Relaxed point defects in BCuTe2 (I-42d)

Each is one defect in a periodic cell, named by the atoms that it adds and removes. Nearby atoms may have rearranged, and its site needn't be the most stable one. Unless it was free, the lattice is the bulk crystal's, which may come from another functional.

One Te vacancy (B12Cu12Te23, charge +2), loosely relaxed in r2SCAN+rVV10:
47
Lattice="2.8257 -8.4771 -5.3519 2.8257 8.4771 -5.3519 8.4771 -2.8257 5.3519" pbc="T T T"
B 5.65 -2.854 -8.038
Cu 8.742 -0.166 -7.817
B 5.428 3.233 -7.694
Te 4.221 -4.067 -6.67
Te 7.023 -1.553 -6.711
Te 4.242 1.671 -6.672
Cu 5.923 -5.466 -5.552
B 2.838 -2.799 -5.351
B 8.47 -2.757 -5.373
Cu 5.636 0.041 -5.351
Cu 11.275 -0.039 -5.395
B 8.457 2.804 -5.316
Cu 5.671 5.584 -5.306
Te 7.298 -4.173 -3.991
Te 12.931 -4.201 -3.994
Te 4.042 -1.384 -4.031
Te 9.678 -1.362 -4.009
Te 7.228 1.423 -3.991
Te 4.027 4.212 -3.993
B 8.511 -5.61 -2.683
Cu 5.666 -2.752 -2.713
Cu 11.302 -2.743 -2.691
B 2.801 -0.009 -2.721
B 8.462 0.03 -2.659
Cu 11.271 2.75 -2.734
B 8.459 5.609 -2.709
Cu 5.605 2.803 -2.612
Te 9.901 -10.14 -1.371
Te 7.074 -6.816 -1.352
Te 4.323 -4.396 -1.367
Te 9.94 -4.403 -1.353
Te 1.468 -1.345 -1.39
Te 7.082 -1.22 -1.331
Te 4.199 1.147 -1.3
Te 9.877 1.241 -1.305
Te 7.035 4.449 -1.336
B 11.06 5.189 -0.387
Cu 8.476 -2.859 -0.018
B 5.676 -0.015 -0.01
B 11.249 0.001 0.031
Cu 8.435 2.858 0.019
Te 10.118 -7.118 1.283
Te 6.87 -4.259 1.325
Te 4.458 -1.445 1.3
Te 10.048 -1.433 1.336
Te 6.857 1.41 1.368
Cu 8.476 -0.006 2.682

One Te vacancy (B12Cu12Te23, charge -2), loosely relaxed in r2SCAN+rVV10:
47
Lattice="2.8257 -8.4771 -5.3519 2.8257 8.4771 -5.3519 8.4771 -2.8257 5.3519" pbc="T T T"
B 5.693 -2.877 -7.958
Te 7.17 -1.588 -6.783
Te 4.348 1.637 -6.715
Te 4.268 -4.137 -6.598
B 8.472 -2.84 -5.374
Cu 5.73 -0.036 -5.395
B 2.838 -2.863 -5.343
B 2.885 2.781 -5.337
Cu 5.725 5.685 -5.221
Cu 5.477 -5.879 -5.136
Cu 3.544 -7.055 -4.015
Te 7.27 -4.29 -4.014
Te 13.057 -4.237 -4
Te 4.112 -1.432 -4.024
Te 9.733 -1.438 -3.993
Te 7.305 1.385 -4.003
Te 4.086 4.201 -3.962
B 3.074 -5.657 -2.685
Cu 5.706 -2.839 -2.66
Cu 11.398 -2.841 -2.67
B 2.879 -0.081 -2.655
B 8.524 -0.028 -2.654
B 8.492 5.64 -2.669
B 8.483 -5.689 -2.628
Cu 5.651 2.734 -2.61
Te 6.96 -6.935 -1.45
Te 1.472 -1.326 -1.352
Te 9.937 -10.168 -1.274
Te 4.289 -4.363 -1.252
Te 9.942 -4.445 -1.341
Te 7.102 -1.247 -1.301
Te 9.938 1.2 -1.297
Te 7.095 4.375 -1.31
Te 4.214 1.164 -1.229
Cu 8.459 -8.446 -0.049
B 5.707 -5.647 -0.02
Cu 8.522 -2.862 0.034
B 0.261 0.05 -0.02
B 5.681 -0.048 0.056
Cu 8.547 2.831 0.069
Te 10.149 -7.12 1.341
Te 6.899 -4.261 1.368
Te 10.136 -1.455 1.375
Te 6.916 1.41 1.375
Te 4.442 -1.335 1.487
Cu 8.508 -5.716 2.643
Cu 8.479 -0.056 2.707

One Te vacancy (B12Cu12Te23, charge +1, atomic moments summing to 0.5 μB), loosely relaxed in r2SCAN+rVV10:
47
Lattice="2.8257 -8.4771 -5.3519 2.8257 8.4771 -5.3519 8.4771 -2.8257 5.3519" pbc="T T T"
B 5.636 -2.827 -8.053
Cu 8.735 -0.164 -7.825
B 5.455 3.174 -7.738
Te 4.218 -4.071 -6.695
Te 7.026 -1.562 -6.707
Te 4.245 1.646 -6.693
Cu 5.922 -5.461 -5.563
B 2.841 -2.815 -5.356
B 8.467 -2.776 -5.373
Cu 11.274 -0.041 -5.399
Cu 5.612 5.644 -5.351
Cu 5.631 0.031 -5.343
B 8.441 2.814 -5.317
Te 7.283 -4.179 -3.979
Te 12.945 -4.206 -4.03
Te 4.036 -1.392 -4.027
Te 9.686 -1.389 -4.01
Te 7.222 1.417 -3.985
Te 4.03 4.222 -3.997
Cu 11.268 2.72 -2.773
B 8.506 -5.622 -2.683
Cu 5.653 -2.758 -2.693
Cu 11.317 -2.792 -2.707
B 2.79 -0.036 -2.691
B 8.466 0.009 -2.668
B 8.461 5.627 -2.686
Cu 5.599 2.81 -2.609
Te 1.395 -1.33 -1.432
Te 9.913 -10.136 -1.348
Te 7.059 -6.812 -1.348
Te 4.286 -4.388 -1.344
Te 9.93 -4.413 -1.343
Te 7.078 -1.221 -1.321
Te 4.201 1.143 -1.302
Te 9.875 1.23 -1.318
Te 7.041 4.437 -1.331
B 11.242 5.456 -0.206
Cu 8.481 -2.855 0.002
B 5.662 -0.02 0.003
B 11.265 0.003 0.016
Cu 8.465 2.849 0.029
Te 10.139 -7.15 1.271
Te 6.857 -4.259 1.331
Te 4.432 -1.46 1.291
Te 10.073 -1.431 1.338
Te 6.857 1.413 1.349
Cu 8.463 -0.016 2.665

One Te vacancy (B12Cu12Te23, charge -1, atomic moments summing to 0.7 μB), loosely relaxed in r2SCAN+rVV10:
47
Lattice="2.8257 -8.4771 -5.3519 2.8257 8.4771 -5.3519 8.4771 -2.8257 5.3519" pbc="T T T"
B 5.706 -2.871 -7.956
Te 7.185 -1.593 -6.787
Te 4.334 1.607 -6.726
Te 4.252 -4.115 -6.614
B 8.474 -2.84 -5.367
Cu 5.73 -0.05 -5.404
B 2.828 -2.859 -5.326
B 2.896 2.785 -5.331
Cu 5.556 -5.816 -5.234
Cu 5.736 5.686 -5.226
Cu 3.669 -7.018 -4.025
Te 7.262 -4.292 -4.011
Te 13.043 -4.237 -3.986
Te 4.107 -1.431 -4.021
Te 9.73 -1.44 -3.993
Te 7.289 1.374 -4
Te 4.101 4.199 -3.964
B 2.972 -5.642 -2.677
Cu 11.361 -2.856 -2.666
Cu 5.695 -2.842 -2.66
B 2.877 -0.066 -2.655
Cu 11.327 2.793 -2.672
B 8.482 -5.699 -2.637
B 8.517 -0.029 -2.65
Cu 5.667 2.738 -2.605
B 8.495 5.632 -2.645
Te 6.964 -6.938 -1.451
Te 9.956 -10.15 -1.284
Te 9.925 -4.461 -1.331
Te 4.272 -4.398 -1.281
Te 1.484 -1.295 -1.325
Te 7.103 -1.256 -1.299
Te 9.948 1.192 -1.291
Te 7.096 4.376 -1.301
Te 4.235 1.155 -1.242
Cu 8.457 -8.465 -0.054
B 5.694 -5.672 -0.007
Cu 8.521 -2.863 0.038
B 0.2 0.034 0.03
B 5.691 -0.053 0.062
Cu 8.55 2.829 0.066
Te 10.121 -7.121 1.348
Te 6.891 -4.262 1.36
Te 10.14 -1.451 1.365
Te 6.919 1.406 1.366
Te 4.448 -1.346 1.485
Cu 8.493 -0.045 2.69

One Te vacancy (B12Cu12Te23, charge -3, atomic moments summing to 0.6 μB), loosely relaxed in r2SCAN+rVV10:
47
Lattice="2.8257 -8.4771 -5.3519 2.8257 8.4771 -5.3519 8.4771 -2.8257 5.3519" pbc="T T T"
B 5.683 -2.865 -7.998
Te 7.149 -1.546 -6.806
Te 4.232 1.672 -6.677
Te 4.284 -4.053 -6.61
B 2.836 -2.795 -5.355
B 8.503 -2.784 -5.407
Cu 5.652 -0.009 -5.427
Cu 5.682 5.59 -5.295
B 2.923 8.376 -5.323
Cu 5.3 -5.524 -4.754
Cu 3.698 -7.182 -4.185
Te 12.941 -4.303 -3.994
Te 7.348 -4.21 -4.006
Te 4.096 -1.394 -3.975
Te 9.745 -1.401 -4.005
Te 7.264 1.377 -4.012
Te 4.03 4.16 -3.978
B 3.831 -5.419 -3.31
B 8.502 -0.017 -2.661
Cu 11.424 2.637 -2.721
B 8.503 5.58 -2.683
B 8.497 -5.666 -2.61
Cu 5.739 -2.795 -2.645
Cu 11.366 -2.824 -2.644
B 2.836 -0.069 -2.584
Cu 5.596 2.716 -2.585
Te 7.009 -6.957 -1.432
Te 9.91 -10.218 -1.262
Te 4.344 -4.418 -1.33
Te 9.917 -4.408 -1.323
Te 1.422 -1.367 -1.336
Te 7.091 -1.209 -1.266
Te 9.924 1.173 -1.299
Te 7.077 4.365 -1.32
Te 4.128 1.219 -1.128
Cu 8.539 -8.427 -0.016
B 5.716 -5.68 -0.034
Cu 8.488 -2.859 0.073
B 11.261 -0.144 0.059
B 5.625 -0.036 0.078
Cu 8.501 2.761 0.051
Te 10.343 -7.179 1.318
Te 6.932 -4.347 1.385
Te 4.419 -1.435 1.442
Te 6.889 1.386 1.414
Te 10.047 -1.466 1.472
Cu 8.461 -0.023 2.81

One B vacancy (B11Cu12Te24, charge -3), relaxed in r2SCAN+rVV10:
47
Lattice="2.8257 -8.4771 -5.3519 2.8257 8.4771 -5.3519 8.4771 -2.8257 5.3519" pbc="T T T"
B 5.546 -2.913 -8.014
Te 7.075 -1.658 -6.735
Te 4.248 1.633 -6.729
Te 4.23 -4.172 -6.645
B 2.852 -2.87 -5.368
B 8.48 -2.835 -5.369
Cu 5.709 0.025 -5.427
Cu 5.539 5.702 -5.403
Cu 5.657 -5.731 -5.242
Te 4.136 -1.428 -4.096
Te 3.906 -7.047 -4.018
Te 7.274 -4.257 -4.006
Te 13.021 -4.294 -4.031
Te 9.735 -1.42 -4.015
Te 7.277 1.416 -4.023
Te 4.026 4.222 -4.008
Cu 5.578 -8.371 -2.704
B 8.489 -5.676 -2.671
B 2.91 -5.591 -2.67
Cu 11.363 -2.911 -2.715
Cu 5.665 -2.838 -2.667
B 2.895 -0.112 -2.723
B 8.512 -0.011 -2.687
Cu 5.654 2.822 -2.675
Te 1.429 -1.071 -1.354
Te 4.249 1.206 -1.357
Te 9.831 -10.179 -1.311
Te 7.06 -6.866 -1.311
Te 4.226 -4.364 -1.269
Te 9.91 -4.447 -1.323
Te 7.082 -1.227 -1.322
Te 9.909 1.248 -1.34
Te 7.069 4.43 -1.343
Cu 8.529 -8.472 -0.034
B 5.663 -5.605 -0.009
Cu 8.498 -2.852 0.046
B 5.615 -0.016 -0.004
B 11.298 -0.02 -0.015
Cu 8.496 2.839 0.063
Te 4.314 -1.378 1.301
Te 6.867 1.396 1.325
Te 10.089 -7.041 1.357
Te 6.826 -4.195 1.39
Te 10.12 -1.435 1.358
Cu 8.545 -5.574 2.71
B 5.569 -2.695 2.66
Cu 8.398 -0.077 2.703

One B vacancy (B11Cu12Te24, charge -2, atomic moments summing to 0.7 μB), loosely relaxed in r2SCAN+rVV10:
47
Lattice="2.8257 -8.4771 -5.3519 2.8257 8.4771 -5.3519 8.4771 -2.8257 5.3519" pbc="T T T"
B 5.561 -2.913 -8.005
Te 7.066 -1.651 -6.722
Te 4.248 1.624 -6.715
Te 4.231 -4.15 -6.639
B 2.848 -2.856 -5.354
B 8.486 -2.832 -5.366
Cu 5.702 0.02 -5.41
Cu 5.553 5.707 -5.379
Cu 5.656 -5.725 -5.248
Te 4.128 -1.424 -4.079
Te 3.906 -7.024 -4.016
Te 13.009 -4.296 -4.026
Te 7.273 -4.25 -4.014
Te 9.728 -1.426 -4.002
Te 7.274 1.414 -4.022
Te 4.033 4.22 -4.01
Cu 5.574 -8.38 -2.708
B 8.481 -5.667 -2.661
Cu 11.363 -2.907 -2.71
Cu 5.668 -2.837 -2.674
B 2.879 -0.084 -2.728
B 8.506 -0.007 -2.682
Cu 5.654 2.817 -2.676
B 2.9 -5.593 -2.637
Te 1.414 -1.131 -1.407
Te 4.244 1.213 -1.354
Te 9.861 -10.136 -1.349
Te 7.057 -6.878 -1.322
Te 4.236 -4.357 -1.274
Te 9.915 -4.449 -1.326
Te 7.084 -1.233 -1.33
Te 9.9 1.244 -1.338
Te 7.069 4.413 -1.336
Cu 8.523 -8.471 -0.005
B 5.653 -5.618 -0.006
Cu 8.499 -2.85 0.029
B 5.632 -0.01 -0.008
B 11.301 -0.016 -0.019
Cu 8.488 2.828 0.074
Te 4.348 -1.364 1.316
Te 10.111 -1.426 1.339
Te 6.857 1.406 1.337
Te 10.107 -7.055 1.359
Te 6.831 -4.202 1.361
Cu 8.505 -5.61 2.667
B 5.589 -2.743 2.672
Cu 8.419 -0.047 2.68

One interstitial Te atom (B12Cu12Te25, charge -2), relaxed in r2SCAN+rVV10:
49
Lattice="2.8257 -8.4771 -5.3519 2.8257 8.4771 -5.3519 8.4771 -2.8257 5.3519" pbc="T T T"
B 5.486 2.89 -8.034
Te 7.096 -1.754 -6.899
Te 4.065 -3.826 -6.672
Te 4.094 1.691 -6.683
Cu 5.224 -0.353 -5.785
Cu 5.453 -5.529 -5.429
Cu 11.129 0.031 -5.379
B 8.446 -2.68 -5.345
Cu 5.492 5.355 -4.875
Te 7.198 1.017 -4.716
B 3.597 2.575 -4.675
Te 2.859 4.692 -4.502
Te 7.177 -4.184 -4.105
Te 3.895 -6.94 -4.038
Te 12.749 -3.909 -3.96
Te 3.817 -1.467 -4.012
Te 9.559 -1.331 -3.941
Te 5.356 3.162 -3.289
B 4.386 5.081 -3.032
Cu 5.522 -2.818 -2.756
B 8.13 0.128 -2.848
Cu 5.514 -8.354 -2.708
B 8.405 -5.568 -2.746
Cu 11.012 2.966 -2.675
Cu 11.059 -2.715 -2.58
B 2.625 -0.112 -2.588
Cu 7.195 1.978 -1.913
Te 9.838 -9.829 -1.472
Te 9.587 1.222 -1.538
Te 6.982 -6.761 -1.427
Te 4.048 -4.318 -1.364
Te 6.896 -1.205 -1.386
Te 9.745 -4.403 -1.291
Te 1.173 -1.216 -1.244
Te 3.981 1.092 -1.214
Te 7.155 4.719 -1.206
B 11.058 -11.111 -0.064
B 5.482 -5.593 -0.146
Cu 8.429 -2.682 0.012
B 5.522 -0.007 -0.004
Cu 8.432 2.99 0.013
B 11.053 -5.751 0.053
Te 6.674 -4.125 1.273
Te 6.794 1.491 1.272
Te 9.798 -7.021 1.425
Te 10.182 -1.372 1.431
Te 4.301 -1.331 1.351
Cu 8.525 0.154 2.601
B 5.587 -2.642 2.677

One interstitial Te atom (B12Cu12Te25, charge -3, atomic moments summing to 0.6 μB), loosely relaxed in r2SCAN+rVV10:
49
Lattice="2.8257 -8.4771 -5.3519 2.8257 8.4771 -5.3519 8.4771 -2.8257 5.3519" pbc="T T T"
Cu 8.339 0.108 -8.042
B 5.465 2.879 -8.013
Te 7.084 -1.785 -6.905
Te 4.041 -3.809 -6.668
Te 4.084 1.668 -6.661
Cu 5.243 -0.369 -5.776
Cu 5.409 -5.461 -5.368
B 8.457 -2.675 -5.358
Cu 11.14 0.032 -5.383
Cu 5.471 5.457 -4.923
Te 7.263 0.991 -4.775
B 3.583 2.513 -4.637
Te 2.836 4.604 -4.429
Te 7.191 -4.166 -4.098
Te 3.887 -6.938 -4.006
Te 12.765 -3.937 -3.962
Te 3.81 -1.455 -3.994
Te 9.579 -1.345 -3.94
Te 5.38 3.081 -3.332
B 4.514 5.093 -3.106
B 8.141 0.151 -2.867
B 8.422 -5.563 -2.76
Cu 5.524 -2.814 -2.752
Cu 11.003 2.959 -2.676
Cu 11.079 -2.746 -2.589
B 2.588 -0.145 -2.546
Cu 7.245 2.009 -1.962
Te 9.846 -9.842 -1.467
Te 9.61 1.209 -1.519
Te 6.993 -6.755 -1.443
Te 4.038 -4.306 -1.362
Te 6.871 -1.146 -1.408
Te 9.731 -4.391 -1.288
Te 1.153 -1.26 -1.21
Te 7.151 4.722 -1.249
Te 3.869 1.102 -1.131
B 5.484 -5.583 -0.157
B 11.068 -11.12 -0.051
Cu 8.373 -2.679 -0.008
B 5.516 0.069 -0.008
Cu 8.45 3.022 -0.027
B 11.041 -5.733 0.069
Te 6.674 -4.127 1.274
Te 4.329 -1.305 1.334
Te 6.827 1.531 1.253
Te 9.79 -7.019 1.433
Te 10.13 -1.438 1.444
Cu 8.519 0.152 2.604
B 5.593 -2.631 2.659

One interstitial B atom (B13Cu12Te24, charge +3), loosely relaxed in r2SCAN+rVV10:
49
Lattice="2.8257 -8.4771 -5.3519 2.8257 8.4771 -5.3519 8.4771 -2.8257 5.3519" pbc="T T T"
B 5.743 -2.783 -8.04
Te 4.258 -3.986 -6.737
Te 7.162 -1.583 -6.697
Te 4.298 1.58 -6.688
Cu 5.686 -5.671 -5.4
B 2.904 2.807 -5.352
B 8.534 -2.824 -5.333
Cu 5.702 -0.042 -5.337
Cu 5.681 5.62 -5.348
Te 4.064 -7.01 -4.028
Te 7.235 -4.205 -4.044
Te 12.993 -4.131 -3.97
Te 4.033 -1.399 -4.037
Te 9.736 -1.377 -4.019
Te 7.277 1.404 -4.009
Te 4.091 4.231 -3.99
Cu 5.677 -8.427 -2.723
B 2.849 -5.638 -2.666
Cu 5.631 -2.81 -2.704
Cu 11.309 -2.786 -2.677
B 2.82 -0.037 -2.665
B 8.482 -0.005 -2.681
Cu 5.699 2.816 -2.655
Cu 11.295 2.82 -2.662
B 8.395 -5.56 -2.595
Te 9.901 -4.399 -1.35
Te 7.089 -1.264 -1.37
Te 4.255 1.187 -1.38
Te 9.926 -10.061 -1.343
Te 7.055 -6.876 -1.306
Te 4.27 -4.419 -1.344
Te 1.436 -1.254 -1.33
Te 9.947 1.172 -1.307
Te 7.13 4.404 -1.302
B 5.619 -0.127 -0.108
Cu 8.526 -8.453 0.003
B 5.651 -5.653 -0.001
B 11.264 -5.645 -0.001
Cu 8.462 -2.848 -0.003
B 0.069 0.036 -0.049
Cu 8.563 2.845 0.154
Te 6.885 -4.255 1.34
Te 10.129 -1.473 1.267
Te 4.434 -1.444 1.349
Te 6.672 1.42 1.348
Te 10.092 -7.065 1.358
B 8.986 1.455 1.458
Cu 8.506 -0.067 2.567
B 5.708 -2.845 2.669

One interstitial B atom (B13Cu12Te24, charge +1), loosely relaxed in r2SCAN+rVV10:
49
Lattice="2.8257 -8.4771 -5.3519 2.8257 8.4771 -5.3519 8.4771 -2.8257 5.3519" pbc="T T T"
B 5.839 -2.72 -8.033
Te 4.272 -3.972 -6.828
Te 7.162 -1.529 -6.668
Te 4.292 1.739 -6.732
Cu 5.689 -5.675 -5.509
Cu 5.62 0.048 -5.467
B 8.52 -2.812 -5.375
Cu 5.652 5.546 -5.387
Cu 11.321 -0.007 -5.322
Te 4.157 -7.085 -4.116
Te 7.266 -4.266 -4.103
Te 4.083 -1.44 -4.106
Te 7.243 1.39 -4.079
Te 13.019 -4.159 -3.975
Te 9.714 -1.413 -3.997
Te 3.982 4.217 -4.008
Cu 5.744 -8.485 -2.752
Cu 5.658 -2.883 -2.753
B 2.926 -5.758 -2.75
Cu 11.389 -2.755 -2.654
B 2.863 -0.117 -2.69
B 8.449 0.011 -2.717
Cu 5.665 2.809 -2.714
B 8.504 5.539 -2.692
B 8.468 -5.6 -2.648
Te 4.286 -4.47 -1.393
Te 9.923 -4.392 -1.392
Te 1.439 -1.317 -1.376
Te 7.094 -1.307 -1.415
Te 4.287 1.136 -1.413
Te 9.839 1.269 -1.417
Te 9.833 -10.184 -1.282
Te 7.1 -6.899 -1.347
Te 7.072 4.362 -1.309
B 11.267 -5.664 -0.065
B 5.644 -0.176 -0.128
B 0.085 -0.029 -0.066
B 5.66 -5.685 -0.047
Cu 8.454 -2.879 -0.03
Cu 8.521 2.834 0.21
B 10.417 0.619 0.702
Te 10.171 -7.122 1.293
Te 6.893 -4.304 1.308
Te 4.455 -1.524 1.309
Te 6.788 1.358 1.333
Te 10.067 -1.556 1.354
B 9.193 1.369 1.592
Cu 8.535 -5.715 2.589
Cu 8.327 -0.2 2.63

One interstitial B atom (B13Cu12Te24, charge +2, atomic moments summing to 0.7 μB), loosely relaxed in r2SCAN+rVV10:
49
Lattice="2.8257 -8.4771 -5.3519 2.8257 8.4771 -5.3519 8.4771 -2.8257 5.3519" pbc="T T T"
B 5.717 -2.789 -8.036
Te 4.258 -3.999 -6.694
Te 7.132 -1.589 -6.687
Te 4.288 1.587 -6.689
Cu 5.692 -5.66 -5.37
B 8.516 -2.828 -5.35
B 2.879 2.81 -5.369
Cu 5.694 -0.022 -5.344
Cu 5.669 5.63 -5.337
Te 4.069 -7.029 -4.021
Te 7.257 -4.214 -4.023
Te 12.988 -4.139 -3.987
Te 4.06 -1.416 -4.023
Te 9.719 -1.389 -4.025
Te 7.27 1.413 -4.017
Te 4.063 4.236 -3.996
Cu 5.672 -8.453 -2.708
B 2.851 -5.641 -2.675
Cu 5.652 -2.824 -2.677
Cu 11.305 -2.79 -2.682
B 2.842 -0.043 -2.677
B 8.479 -0.003 -2.701
Cu 5.675 2.818 -2.669
B 8.416 -5.572 -2.596
Te 7.095 -1.252 -1.358
Te 4.249 1.198 -1.367
Te 9.932 1.184 -1.35
Te 9.914 -10.063 -1.348
Te 7.058 -6.881 -1.308
Te 4.259 -4.42 -1.333
Te 9.909 -4.404 -1.34
Te 1.436 -1.247 -1.337
Te 7.104 4.401 -1.31
B 5.625 -0.1 -0.094
B 0.064 0.041 -0.055
Cu 8.52 -8.46 0.008
B 5.65 -5.648 -0.005
B 11.278 -5.643 0.011
Cu 8.469 -2.846 0.004
Cu 8.562 2.833 0.124
Te 6.881 -4.248 1.343
Te 10.134 -1.472 1.291
Te 4.441 -1.436 1.347
Te 6.705 1.423 1.346
Te 10.096 -7.06 1.358
B 9.083 1.435 1.414
Cu 8.507 -0.036 2.585
Cu 8.479 -5.649 2.676
B 5.688 -2.844 2.669

Te in place of one Cu atom (B12Cu11Te25, charge +3), loosely relaxed in r2SCAN+rVV10:
48
Lattice="2.8257 -8.4771 -5.3519 2.8257 8.4771 -5.3519 8.4771 -2.8257 5.3519" pbc="T T T"
B 5.672 -2.902 -8.037
Te 7.393 -1.868 -6.881
Te 3.927 1.906 -6.893
Te 4.266 -4.083 -6.674
Te 5.61 -0.015 -5.548
Cu 11.281 -0.018 -5.352
Cu 5.649 -5.693 -5.313
B 8.547 -2.949 -5.308
B 14.105 -2.809 -5.322
Cu 5.658 5.67 -5.322
Te 4.018 -7.055 -3.964
Te 7.259 -4.279 -4.006
Te 12.954 -4.251 -3.958
Te 9.7 -1.446 -4.023
Te 4.038 4.208 -4.044
Te 7.388 1.569 -3.901
Te 3.856 -1.612 -3.82
Cu 5.705 -8.42 -2.71
B 8.487 -5.668 -2.694
B 2.842 -5.569 -2.722
Cu 11.288 -2.877 -2.683
Cu 5.715 -2.841 -2.656
B 8.503 -0.045 -2.668
B 2.77 0.024 -2.633
Cu 5.618 2.829 -2.646
Te 9.875 -4.439 -1.35
Te 9.879 -10.086 -1.316
Te 7.096 -6.869 -1.337
Te 4.241 -4.408 -1.323
Te 1.373 -1.221 -1.282
Te 7.073 -1.214 -1.341
Te 4.236 1.211 -1.329
Te 9.832 1.294 -1.334
Te 7.126 4.362 -1.323
B 11.282 -5.678 -0.102
B 5.7 -5.614 -0.081
Cu 8.498 -2.819 -0.019
B 5.665 0.001 -0.014
B 11.18 0.077 0.052
Cu 8.486 2.835 0.102
Te 10.066 -7.027 1.301
Te 6.888 -4.222 1.336
Te 4.464 -1.407 1.328
Te 10.05 -1.414 1.354
Te 6.872 1.394 1.356
Cu 8.468 -5.633 2.679
B 5.663 -2.832 2.678
Cu 8.463 -0.006 2.702

Te in place of one Cu atom (B12Cu11Te25, charge +1), loosely relaxed in r2SCAN+rVV10:
48
Lattice="2.8257 -8.4771 -5.3519 2.8257 8.4771 -5.3519 8.4771 -2.8257 5.3519" pbc="T T T"
B 5.753 -2.899 -8.035
Te 3.764 2.198 -7.1
Te 4.286 -4.052 -6.669
Te 7.272 -1.765 -6.71
Te 4.92 -0.125 -6.066
B 2.834 -8.47 -5.338
Cu 5.663 -5.688 -5.307
B 8.56 -2.93 -5.299
Cu 11.262 -0.038 -5.336
B 8.514 2.825 -5.311
Te 13.012 -4.315 -4.052
Te 7.34 1.318 -4.07
Te 7.284 -4.29 -3.983
Te 9.745 -1.503 -3.956
Te 4.134 4.199 -3.987
Te 4.045 -7.074 -3.942
Te 3.925 -1.556 -3.864
Cu 5.696 -8.487 -2.66
B 2.883 -5.531 -2.729
B 8.546 0.023 -2.657
Cu 5.762 2.729 -2.713
Cu 11.299 2.83 -2.668
B 8.465 -5.697 -2.636
Cu 11.464 -2.987 -2.557
Cu 5.719 -2.843 -2.645
B 2.84 0.042 -2.643
B 8.494 5.646 -2.647
Te 9.903 -10.078 -1.308
Te 7.064 -6.889 -1.299
Te 4.272 -4.421 -1.289
Te 9.855 -4.442 -1.322
Te 1.422 -1.213 -1.322
Te 7.104 -1.207 -1.334
Te 4.281 1.24 -1.319
Te 9.783 1.372 -1.262
Te 7.098 4.366 -1.336
B 11.278 -5.667 -0.059
Cu 2.853 -2.801 0.023
Cu 8.5 -2.798 0.024
B 5.676 -0.004 -0.002
B 11.207 0.177 0.086
Cu 8.384 2.86 0.124
Te 10.08 -7.023 1.258
Te 4.468 -1.408 1.348
Te 10.109 -1.392 1.344
Te 6.891 -4.207 1.354
Te 6.858 1.382 1.411
Cu 8.509 -0.009 2.714

Te in place of one Cu atom (B12Cu11Te25, charge +2, atomic moments summing to 0.7 μB), loosely relaxed in r2SCAN+rVV10:
48
Lattice="2.8257 -8.4771 -5.3519 2.8257 8.4771 -5.3519 8.4771 -2.8257 5.3519" pbc="T T T"
B 5.76 -2.91 -8.018
Te 3.79 2.192 -7.058
Te 4.291 -4.071 -6.673
Te 7.307 -1.783 -6.724
Te 4.989 -0.097 -6.06
B 2.844 -8.466 -5.337
Cu 5.656 -5.698 -5.295
B 8.57 -2.955 -5.291
Cu 11.275 -0.041 -5.326
B 8.5 2.822 -5.332
Te 7.31 1.334 -4.074
Te 7.278 -4.295 -3.987
Te 13.025 -4.301 -4.021
Te 9.753 -1.495 -3.954
Te 4.106 4.207 -4.023
Te 4.047 -7.084 -3.931
Te 3.925 -1.562 -3.865
Cu 5.722 -8.475 -2.654
B 2.891 -5.52 -2.75
Cu 5.726 -2.835 -2.654
B 8.511 0.005 -2.655
Cu 5.71 2.738 -2.716
B 8.476 -5.687 -2.645
B 2.826 0.038 -2.648
B 8.498 5.637 -2.644
Cu 11.472 -2.954 -2.52
Te 9.903 -10.079 -1.306
Te 7.085 -6.879 -1.287
Te 4.267 -4.408 -1.311
Te 9.856 -4.435 -1.308
Te 1.421 -1.223 -1.32
Te 7.078 -1.199 -1.321
Te 4.261 1.235 -1.32
Te 9.779 1.365 -1.303
Te 7.103 4.348 -1.344
B 11.3 -5.664 -0.072
Cu 2.861 -2.802 0.019
Cu 8.466 -2.8 0.018
B 5.662 0.007 0.013
B 11.171 0.155 0.089
Cu 8.422 2.862 0.129
Te 10.092 -7.01 1.256
Te 6.878 -4.221 1.347
Te 10.079 -1.402 1.345
Te 4.469 -1.416 1.351
Te 6.869 1.393 1.4
Cu 8.476 -5.642 2.673
Cu 8.492 -0.007 2.708

Te in place of one B atom (B11Cu12Te25, charge +3), relaxed in r2SCAN+rVV10:
48
Lattice="2.8257 -8.4771 -5.3519 2.8257 8.4771 -5.3519 8.4771 -2.8257 5.3519" pbc="T T T"
B 5.631 -2.945 -7.901
Cu 8.521 -0.031 -7.881
B 5.653 2.944 -7.912
Te 4.232 -4.197 -6.602
Te 7.07 -1.666 -6.646
Te 4.273 1.669 -6.64
B 2.856 -2.877 -5.358
Cu 5.74 0.04 -5.409
Cu 5.596 5.658 -5.36
Cu 5.752 -5.7 -5.288
B 8.511 -2.844 -5.332
Cu 11.248 -0.014 -5.339
Te 4.154 -1.428 -4.129
Te 7.293 -4.228 -3.987
Te 9.684 -1.405 -3.974
Te 7.253 1.451 -4.006
Te 4.011 4.278 -4.007
Te 4.272 -6.828 -3.66
Te 12.556 -4.5 -3.569
B 2.954 0.019 -2.853
B 8.343 5.647 -2.804
B 8.48 -5.672 -2.689
Cu 5.681 -2.805 -2.702
B 8.471 0.05 -2.682
Cu 5.646 2.878 -2.687
Cu 11.195 -2.728 -2.485
Te 1.68 -1.504 -1.814
Te 9.657 -9.854 -1.667
Te 7.063 -1.195 -1.365
Te 4.245 1.22 -1.391
Te 7.076 -6.831 -1.274
Te 9.854 -4.497 -1.269
Te 4.286 -4.333 -1.287
Te 9.897 1.253 -1.335
Te 7.082 4.432 -1.326
B 5.614 -0.019 -0.065
B 5.63 -5.625 -0.003
Cu 8.466 -2.79 -0.022
B 11.309 0.044 -0.017
Cu 8.448 2.794 0.015
Te 11.294 5.54 -0.003
Te 10.11 -7.13 1.295
Te 6.826 -4.183 1.289
Te 4.319 -1.363 1.268
Te 10.124 -1.414 1.266
Te 6.81 1.395 1.298
Cu 8.38 -5.729 2.501
Cu 8.531 0.032 2.55
